Relaxed structures from a DFT study of interstitial O at the coincidence interface of RuAl(110) with Si-terminated 3C-SiC(111)

They can include metastable forms and reference structures, such as a clean host or a free molecule. Learned potentials proposed many of the starting structures, and made any amorphous part.

A slab (Al78C80ORu78Si80, net moment 19.9 μB), relaxed in r2SCAN with the first 66 atoms held:
317
Lattice="-8.9482 8.4365 0 -5.9655 -12.6547 0 0 0 33.66" pbc="T T F"
Si -3.815 -3.89 14.043
Si -0.074 -0.059 14.044
Si -10.504 2.497 14.022
Si -5.266 -9.76 14.102
Si -7.515 -7.658 14.121
Si -4.512 -6.818 14.068
Si -9.772 -5.571 14.098
Si -6.78 -4.674 14.054
Si -11.979 -3.455 14.092
Si -9.026 -2.583 14.074
Si -6.049 -1.75 14.074
Si -3.044 -0.958 14.117
Si -11.249 -0.465 14.066
Si -8.294 0.38 14.081
Si -5.274 1.254 14.079
Si -2.323 2.077 14.072
Si -7.533 3.328 14.097
Si -4.564 4.195 14.066
Si -9.776 5.386 14.07
Si -6.815 6.277 14.053
C -4.012 -8.504 14.644
C -8.513 -4.281 14.636
C -10.742 -2.168 14.622
C -6.299 4.602 14.642
C -7.003 -9.369 14.675
C -9.242 -7.257 14.709
C -3.278 -5.556 14.661
C -11.516 -5.171 14.701
C -5.529 -3.414 14.696
C -2.553 -2.675 14.686
C -7.768 -1.312 14.749
C -4.812 -0.457 14.726
C -10.011 0.809 14.672
C -7.011 1.589 14.706
C -4.04 2.533 14.726
C -9.258 3.713 14.658
C -8.579 6.693 14.696
C -6.235 -6.356 14.803
C -13.73 -3.068 14.751
C -1.851 0.372 14.762
Ru -6.372 -0.106 16.366
Ru -6.388 -4.475 16.504
Ru -9.369 -4.341 16.546
Ru -3.488 -0.151 16.487
Ru -0.463 -0.214 16.475
Ru -9.481 -8.559 16.567
Ru -6.478 -8.618 16.611
Ru -12.351 -4.352 16.628
Ru -3.326 -4.41 16.563
Ru -9.439 -0.077 16.608
Al -11.008 1.851 16.601
Al -7.975 -6.51 16.725
Al -10.937 -6.439 16.668
Al -4.968 -2.362 16.663
Al -13.923 -2.303 16.742
Al -2.024 -2.256 16.685
Al -10.909 -2.214 16.676
Al -7.884 -2.237 16.699
Ru -12.575 -0.149 16.739
Al -7.847 1.945 16.654
Al -4.851 2.02 16.721
Ru -6.439 4.141 16.685
Al -7.944 6.161 16.658
Al -7.885 -10.7 16.758
Al -4.991 -6.472 16.762
Ru -9.382 3.953 16.754
Si -5.339 -9.698 6.506
Si -7.563 -7.614 6.516
Si -4.584 -6.766 6.508
Si -9.772 -5.516 6.517
Si -6.808 -4.664 6.516
Si -3.834 -3.817 6.506
Si -9.021 -2.558 6.513
Si -6.063 -1.708 6.511
Si -3.092 -0.867 6.513
Si -11.297 -0.418 6.505
Si -0.132 -0.043 6.511
Si -8.303 0.399 6.507
Si -5.321 1.244 6.513
Si -2.346 2.087 6.516
Si -10.546 2.509 6.502
Si -7.563 3.347 6.508
Si -4.578 4.192 6.517
Si -9.808 5.454 6.509
Si -6.838 6.282 6.512
Si -12.039 -3.396 6.848
C -7.061 -9.309 7.135
C -4.078 -8.465 7.126
C -9.296 -7.202 7.14
C -6.314 -6.358 7.133
C -3.33 -5.513 7.117
C -11.532 -5.099 7.099
C -8.546 -4.248 7.138
C -5.564 -3.402 7.128
C -13.78 -2.98 7.09
C -2.587 -2.559 7.127
C -10.78 -2.133 7.093
C -7.798 -1.292 7.132
C -4.819 -0.448 7.133
C -1.842 0.394 7.137
C -10.039 0.814 7.122
C -7.056 1.657 7.125
C -4.073 2.503 7.138
C -9.296 3.764 7.121
C -6.313 4.609 7.131
C -8.556 6.716 7.134
Si -7.054 -9.308 9.035
Si -4.073 -8.467 9.031
Si -9.287 -7.206 9.04
Si -6.307 -6.364 9.035
Si -3.326 -5.519 9.017
Si -8.535 -4.254 9.043
Si -5.557 -3.409 9.028
Si -2.584 -2.567 9.027
Si -7.787 -1.298 9.031
Si -4.814 -0.454 9.033
Si -1.84 0.385 9.036
Si -10.036 0.813 9.023
Si -7.051 1.653 9.026
Si -4.068 2.498 9.04
Si -9.293 3.756 9.022
Si -6.313 4.6 9.03
Si -8.556 6.705 9.037
Si -11.528 -5.102 9.063
Si -13.775 -2.983 9.057
Si -10.773 -2.138 9.061
C -6.554 -11.006 9.648
C -11.028 -6.79 9.648
C -5.057 -5.104 9.64
C -13.27 -4.681 9.646
C -2.077 -4.261 9.637
C -12.514 -1.731 9.645
C -9.525 -0.883 9.638
C -11.771 1.224 9.636
C -8.784 2.065 9.641
C -5.802 2.912 9.648
C -8.045 5.014 9.648
C -8.781 -8.896 9.663
C -5.802 -8.059 9.659
C -8.041 -5.947 9.661
C -10.275 -3.838 9.659
C -7.288 -2.992 9.653
C -4.313 -2.146 9.653
C -1.337 -1.307 9.658
C -6.545 -0.036 9.657
C -3.565 0.803 9.663
Si -5.049 -5.112 11.534
Si -2.075 -4.268 11.533
Si -9.524 -0.886 11.546
Si -11.764 1.212 11.536
Si -8.777 2.057 11.541
Si -5.798 2.916 11.547
Si -6.544 -11.003 11.555
Si -8.778 -8.89 11.567
Si -5.791 -8.066 11.566
Si -11.028 -6.793 11.555
Si -8.032 -5.955 11.563
Si -13.264 -4.684 11.552
Si -10.27 -3.843 11.575
Si -7.284 -2.996 11.551
Si -4.31 -2.155 11.552
Si -12.502 -1.735 11.56
Si -1.335 -1.32 11.558
Si -6.543 -0.034 11.558
Si -3.561 0.801 11.564
Si -8.044 5.002 11.55
C -3.81 -3.849 12.146
C -11.251 -0.473 12.144
C -10.515 2.471 12.134
C -5.283 -9.77 12.176
C -7.514 -7.635 12.197
C -4.548 -6.798 12.164
C -9.774 -5.544 12.182
C -6.777 -4.695 12.16
C -12.014 -3.437 12.172
C -9.008 -2.576 12.165
C -6.039 -1.73 12.176
C -3.068 -0.897 12.2
C -0.092 -0.046 12.161
C -8.276 0.367 12.166
C -5.286 1.23 12.178
C -2.311 2.06 12.175
C -7.527 3.307 12.17
C -4.55 4.178 12.154
C -9.775 5.424 12.16
C -6.809 6.278 12.154
Ru -6.448 -10.722 18.744
Al -7.959 -8.583 18.706
Ru -12.399 -6.478 18.74
Ru -3.458 -6.505 18.741
Ru -9.441 -6.444 18.729
Al -13.895 -4.377 18.742
Al -7.914 -4.359 18.678
Al -4.934 -4.379 18.678
Ru -9.409 -2.261 18.696
Ru -6.422 -2.258 18.67
Ru -12.411 -2.236 18.728
Ru -3.474 -2.239 18.698
Al -10.873 -0.156 18.744
Al -4.963 -0.154 18.694
Al -1.943 -0.173 18.727
Al -7.914 -0.147 18.702
Ru -3.438 1.928 18.742
Ru -9.437 1.999 18.667
Ru -6.419 1.954 18.694
Al -4.902 4.069 18.75
Ru -9.422 6.147 18.677
Al -5.021 -8.594 18.825
Ru -6.464 -6.477 18.766
Al -10.941 -4.346 18.76
Al -10.986 4.078 18.792
Al -7.886 4.072 18.833
Ru -9.413 -8.589 20.844
Ru -9.417 -4.36 20.833
Ru -6.436 -4.365 20.808
Ru -3.481 -4.371 20.843
Al -10.908 -2.255 20.831
Al -7.923 -2.256 20.813
Al -4.957 -2.256 20.822
Al -1.966 -2.267 20.82
Ru -3.46 -0.161 20.831
Ru -0.471 -0.166 20.835
Ru -9.411 -0.141 20.823
Ru -6.44 -0.149 20.811
Al -10.905 1.96 20.834
Al -7.936 1.964 20.814
Al -4.946 1.952 20.843
Al -7.931 6.164 20.835
Al -7.93 -10.716 20.859
Ru -6.474 -8.594 20.868
Al -10.914 -6.475 20.851
Al -7.949 -6.469 20.854
Al -4.953 -6.487 20.855
Ru -12.412 -4.373 20.852
Al -13.902 -2.26 20.851
Ru -12.402 -0.148 20.856
Ru -9.431 4.065 20.853
Ru -6.417 4.06 20.863
Al -10.909 -4.366 22.942
Al -7.92 -4.369 22.934
Al -4.962 -4.372 22.941
Ru -9.417 -2.261 22.945
Ru -6.442 -2.26 22.941
Ru -3.46 -2.267 22.939
Al -10.902 -0.153 22.942
Al -4.955 -0.153 22.932
Al -1.971 -0.157 22.938
Al -7.927 -0.148 22.929
Ru -6.445 -10.7 22.971
Al -7.942 -8.588 22.971
Al -4.955 -8.591 22.954
Ru -12.41 -6.477 22.964
Ru -9.424 -6.475 22.964
Ru -6.441 -6.482 22.964
Ru -3.456 -6.481 22.959
Al -13.907 -4.372 22.951
Ru -12.406 -2.261 22.957
Ru -9.418 1.961 22.951
Ru -6.445 1.962 22.951
Ru -3.461 1.957 22.959
Al -10.91 4.063 22.954
Al -7.931 4.069 22.961
Al -4.951 4.071 22.969
Ru -9.425 6.171 22.953
Ru -12.406 -4.359 25.034
Ru -9.413 -4.37 25.03
Ru -6.428 -4.375 25.041
Ru -3.453 -4.371 25.031
Al -4.948 -2.262 25.038
Al -1.974 -2.257 25.035
Ru -12.402 -0.155 25.037
Ru -3.466 -0.151 25.03
Ru -9.41 -0.149 25.046
Ru -6.444 -0.145 25.043
Ru -0.489 -0.14 25.04
Al -10.904 1.958 25.046
Al -7.931 1.958 25.047
Al -4.959 1.967 25.045
Al -7.952 -10.687 25.079
Ru -9.434 -8.579 25.05
Ru -6.446 -8.587 25.055
Al -10.919 -6.472 25.06
Al -7.927 -6.478 25.07
Al -4.94 -6.485 25.075
Al -13.901 -2.254 25.069
Al -10.904 -2.259 25.058
Al -7.921 -2.275 25.05
Ru -9.414 4.064 25.088
Ru -6.459 4.068 25.092
Al -7.942 6.194 25.064
Al -7.961 -8.59 27.149
Al -4.933 -8.583 27.135
Ru -3.383 -6.511 27.144
Al -7.915 -4.39 27.129
Al -4.907 -4.418 27.136
Al -13.919 -4.327 27.132
Al -10.896 -4.338 27.122
Ru -6.404 -2.316 27.143
Ru -3.454 -2.25 27.136
Al -7.909 -0.266 27.096
Al -10.89 -0.206 27.128
Al -4.964 -0.184 27.126
Al -2.019 -0.079 27.132
Al -10.927 4.087 27.109
Al -4.956 4.124 27.121
Ru -9.488 6.266 27.146
Ru -6.458 -10.668 27.158
Ru -9.427 -6.457 27.155
Ru -6.429 -6.49 27.16
Ru -12.388 -6.388 27.156
Ru -12.406 -2.26 27.151
Ru -9.403 -2.297 27.151
Ru -9.402 1.898 27.195
Ru -6.462 1.91 27.197
Ru -3.548 1.969 27.151
Al -7.948 4.284 27.189
O -7.936 2.822 28.222

A slab (Al78C80ORu78Si80, net moment 20 μB), relaxed in r2SCAN with the first 66 atoms held:
317
Lattice="-8.9482 8.4365 0 -5.9655 -12.6547 0 0 0 33.66" pbc="T T F"
Si -3.815 -3.89 14.043
Si -0.074 -0.059 14.044
Si -10.504 2.497 14.022
Si -5.266 -9.76 14.102
Si -7.515 -7.658 14.121
Si -4.512 -6.818 14.068
Si -9.772 -5.571 14.098
Si -6.78 -4.674 14.054
Si -11.979 -3.455 14.092
Si -9.026 -2.583 14.074
Si -6.049 -1.75 14.074
Si -3.044 -0.958 14.117
Si -11.249 -0.465 14.066
Si -8.294 0.38 14.081
Si -5.274 1.254 14.079
Si -2.323 2.077 14.072
Si -7.533 3.328 14.097
Si -4.564 4.195 14.066
Si -9.776 5.386 14.07
Si -6.815 6.277 14.053
C -4.012 -8.504 14.644
C -8.513 -4.281 14.636
C -10.742 -2.168 14.622
C -6.299 4.602 14.642
C -7.003 -9.369 14.675
C -9.242 -7.257 14.709
C -3.278 -5.556 14.661
C -11.516 -5.171 14.701
C -5.529 -3.414 14.696
C -2.553 -2.675 14.686
C -7.768 -1.312 14.749
C -4.812 -0.457 14.726
C -10.011 0.809 14.672
C -7.011 1.589 14.706
C -4.04 2.533 14.726
C -9.258 3.713 14.658
C -8.579 6.693 14.696
C -6.235 -6.356 14.803
C -13.73 -3.068 14.751
C -1.851 0.372 14.762
Ru -6.372 -0.106 16.366
Ru -6.388 -4.475 16.504
Ru -9.369 -4.341 16.546
Ru -3.488 -0.151 16.487
Ru -0.463 -0.214 16.475
Ru -9.481 -8.559 16.567
Ru -6.478 -8.618 16.611
Ru -12.351 -4.352 16.628
Ru -3.326 -4.41 16.563
Ru -9.439 -0.077 16.608
Al -11.008 1.851 16.601
Al -7.975 -6.51 16.725
Al -10.937 -6.439 16.668
Al -4.968 -2.362 16.663
Al -13.923 -2.303 16.742
Al -2.024 -2.256 16.685
Al -10.909 -2.214 16.676
Al -7.884 -2.237 16.699
Ru -12.575 -0.149 16.739
Al -7.847 1.945 16.654
Al -4.851 2.02 16.721
Ru -6.439 4.141 16.685
Al -7.944 6.161 16.658
Al -7.885 -10.7 16.758
Al -4.991 -6.472 16.762
Ru -9.382 3.953 16.754
O -7.692 3.356 4.824
Si -7.561 3.335 6.369
Si -5.345 -9.706 6.502
Si -7.57 -7.618 6.514
Si -4.601 -6.783 6.501
Si -9.773 -5.52 6.514
Si -6.81 -4.663 6.514
Si -3.84 -3.789 6.501
Si -9.018 -2.557 6.511
Si -6.061 -1.704 6.512
Si -3.094 -0.862 6.515
Si -11.311 -0.436 6.493
Si -0.132 -0.048 6.509
Si -8.262 0.407 6.494
Si -5.332 1.25 6.514
Si -2.35 2.085 6.513
Si -4.595 4.192 6.512
Si -9.806 5.457 6.497
Si -6.835 6.256 6.498
Si -12.039 -3.403 6.842
Si -10.521 2.525 6.82
C -7.062 -9.31 7.133
C -4.08 -8.468 7.124
C -9.297 -7.204 7.139
C -6.315 -6.359 7.133
C -3.328 -5.514 7.072
C -11.534 -5.104 7.091
C -8.546 -4.248 7.136
C -5.565 -3.403 7.13
C -13.78 -2.983 7.09
C -2.587 -2.556 7.132
C -10.779 -2.134 7.094
C -7.797 -1.293 7.135
C -4.82 -0.447 7.136
C -1.841 0.394 7.138
C -10.032 0.81 7.079
C -7.057 1.671 7.131
C -4.073 2.503 7.133
C -9.286 3.776 7.14
C -6.326 4.589 7.127
C -8.554 6.711 7.126
Si -7.057 -9.31 9.033
Si -4.077 -8.473 9.032
Si -9.289 -7.207 9.035
Si -6.311 -6.368 9.033
Si -3.328 -5.515 9.04
Si -8.535 -4.255 9.04
Si -5.558 -3.403 9.028
Si -2.585 -2.562 9.029
Si -7.78 -1.297 9.03
Si -4.815 -0.451 9.032
Si -1.841 0.385 9.035
Si -10.027 0.81 9.042
Si -7.044 1.656 9.012
Si -4.07 2.499 9.033
Si -9.286 3.767 9.049
Si -6.31 4.595 9.008
Si -8.555 6.706 9.028
Si -11.528 -5.105 9.054
Si -13.777 -2.986 9.054
Si -10.775 -2.143 9.058
C -6.554 -11.006 9.648
C -11.029 -6.791 9.644
C -5.058 -5.105 9.633
C -13.269 -4.682 9.643
C -2.08 -4.258 9.645
C -12.514 -1.732 9.644
C -9.523 -0.885 9.631
C -11.77 1.221 9.631
C -8.782 2.066 9.645
C -5.801 2.913 9.649
C -8.781 -8.896 9.662
C -5.802 -8.06 9.657
C -8.041 -5.947 9.66
C -10.274 -3.839 9.657
C -7.288 -2.993 9.653
C -4.314 -2.145 9.656
C -1.336 -1.307 9.657
C -6.545 -0.035 9.659
C -3.565 0.804 9.663
C -8.04 5.019 9.651
Si -11.029 -6.794 11.549
Si -5.049 -5.112 11.537
Si -13.264 -4.685 11.549
Si -2.077 -4.266 11.542
Si -9.523 -0.885 11.547
Si -11.764 1.211 11.541
Si -8.774 2.057 11.546
Si -5.796 2.916 11.543
Si -6.545 -11.004 11.555
Si -8.779 -8.89 11.565
Si -5.792 -8.067 11.566
Si -8.033 -5.956 11.562
Si -10.271 -3.844 11.572
Si -7.283 -2.995 11.551
Si -4.311 -2.153 11.553
Si -12.503 -1.736 11.56
Si -1.335 -1.319 11.557
Si -6.541 -0.033 11.557
Si -3.562 0.801 11.563
Si -8.042 5.003 11.552
C -3.812 -3.849 12.147
C -11.251 -0.474 12.142
C -10.515 2.471 12.134
C -5.283 -9.77 12.175
C -7.514 -7.635 12.196
C -4.548 -6.799 12.162
C -9.774 -5.544 12.181
C -6.776 -4.696 12.157
C -12.014 -3.437 12.17
C -9.008 -2.576 12.163
C -6.04 -1.73 12.177
C -3.068 -0.897 12.2
C -0.091 -0.046 12.16
C -8.276 0.366 12.167
C -5.286 1.23 12.179
C -2.311 2.06 12.175
C -7.527 3.308 12.17
C -4.55 4.178 12.154
C -9.775 5.424 12.161
C -6.807 6.279 12.154
Ru -6.447 -10.724 18.744
Al -7.958 -8.585 18.705
Ru -12.399 -6.48 18.741
Ru -3.459 -6.507 18.741
Ru -9.441 -6.447 18.728
Al -13.895 -4.379 18.742
Al -7.914 -4.361 18.678
Al -4.936 -4.381 18.679
Ru -9.409 -2.263 18.696
Ru -6.423 -2.259 18.671
Ru -12.41 -2.238 18.727
Ru -3.475 -2.241 18.698
Al -10.873 -0.158 18.744
Al -4.962 -0.156 18.696
Al -1.944 -0.175 18.728
Al -7.914 -0.148 18.703
Ru -3.437 1.925 18.742
Ru -9.437 1.996 18.669
Ru -6.419 1.951 18.695
Al -4.901 4.067 18.748
Ru -9.423 6.145 18.678
Al -5.022 -8.596 18.825
Ru -6.464 -6.479 18.766
Al -10.94 -4.348 18.76
Al -10.988 4.076 18.791
Al -7.886 4.07 18.831
Ru -9.41 -8.594 20.841
Al -10.912 -6.478 20.849
Ru -9.416 -4.362 20.834
Ru -6.44 -4.365 20.813
Ru -3.486 -4.373 20.842
Al -13.9 -2.264 20.849
Al -10.908 -2.257 20.83
Al -7.924 -2.257 20.816
Al -4.957 -2.259 20.826
Al -1.97 -2.27 20.822
Ru -6.44 -0.152 20.814
Ru -3.46 -0.164 20.834
Ru -0.471 -0.17 20.834
Ru -9.411 -0.144 20.825
Al -4.944 1.948 20.841
Al -10.908 1.958 20.832
Al -7.936 1.96 20.815
Ru -9.432 4.063 20.849
Al -7.931 6.162 20.834
Al -7.93 -10.72 20.86
Ru -6.474 -8.599 20.869
Al -7.95 -6.473 20.854
Al -4.955 -6.49 20.856
Ru -12.411 -4.376 20.852
Ru -12.402 -0.151 20.855
Ru -6.417 4.056 20.859
Al -10.908 -4.371 22.946
Al -7.927 -4.372 22.941
Al -4.963 -4.377 22.948
Ru -9.419 -2.262 22.947
Ru -6.443 -2.263 22.948
Ru -3.462 -2.269 22.949
Al -10.908 -0.155 22.942
Al -7.928 -0.154 22.937
Al -4.952 -0.158 22.939
Al -1.968 -0.161 22.944
Al -10.922 4.06 22.945
Al -7.93 4.062 22.945
Ru -6.44 -10.706 22.966
Al -7.943 -8.595 22.972
Al -4.953 -8.593 22.952
Ru -12.407 -6.483 22.959
Ru -9.425 -6.48 22.964
Ru -6.447 -6.484 22.962
Ru -3.456 -6.483 22.959
Al -13.903 -4.378 22.953
Ru -12.404 -2.265 22.955
Ru -3.461 1.949 22.961
Ru -9.421 1.954 22.951
Ru -6.441 1.952 22.951
Al -4.939 4.063 22.958
Ru -9.427 6.167 22.951
Ru -12.404 -4.375 25.044
Ru -9.421 -4.375 25.044
Ru -6.443 -4.375 25.046
Ru -3.459 -4.376 25.042
Ru -12.405 -0.156 25.044
Ru -9.423 -0.159 25.039
Ru -6.442 -0.159 25.041
Ru -3.461 -0.16 25.043
Ru -0.479 -0.159 25.046
Ru -9.423 4.06 25.043
Ru -6.443 4.062 25.046
Al -7.934 -10.703 25.065
Ru -9.427 -8.595 25.058
Ru -6.44 -8.596 25.054
Al -10.915 -6.484 25.065
Al -7.933 -6.485 25.066
Al -4.952 -6.484 25.06
Al -13.896 -2.268 25.063
Al -10.911 -2.267 25.056
Al -7.932 -2.266 25.055
Al -4.952 -2.268 25.054
Al -1.97 -2.267 25.055
Al -10.913 1.952 25.057
Al -7.931 1.951 25.056
Al -4.952 1.95 25.06
Al -7.935 6.171 25.059
Al -7.932 -8.594 27.139
Al -4.946 -8.594 27.134
Al -13.898 -4.375 27.128
Al -10.914 -4.377 27.129
Al -7.933 -4.378 27.133
Al -4.949 -4.377 27.128
Al -10.912 -0.159 27.126
Al -7.934 -0.16 27.125
Al -4.952 -0.158 27.128
Al -1.969 -0.157 27.13
Ru -9.423 1.952 27.15
Al -10.916 4.061 27.126
Al -7.934 4.061 27.128
Al -4.955 4.059 27.136
Ru -6.44 -10.702 27.158
Ru -12.41 -6.486 27.155
Ru -9.426 -6.486 27.161
Ru -6.439 -6.484 27.159
Ru -3.456 -6.486 27.151
Ru -12.403 -2.268 27.153
Ru -9.422 -2.268 27.152
Ru -6.441 -2.269 27.152
Ru -3.461 -2.267 27.151
Ru -6.444 1.947 27.153
Ru -3.46 1.95 27.158
Ru -9.427 6.171 27.152
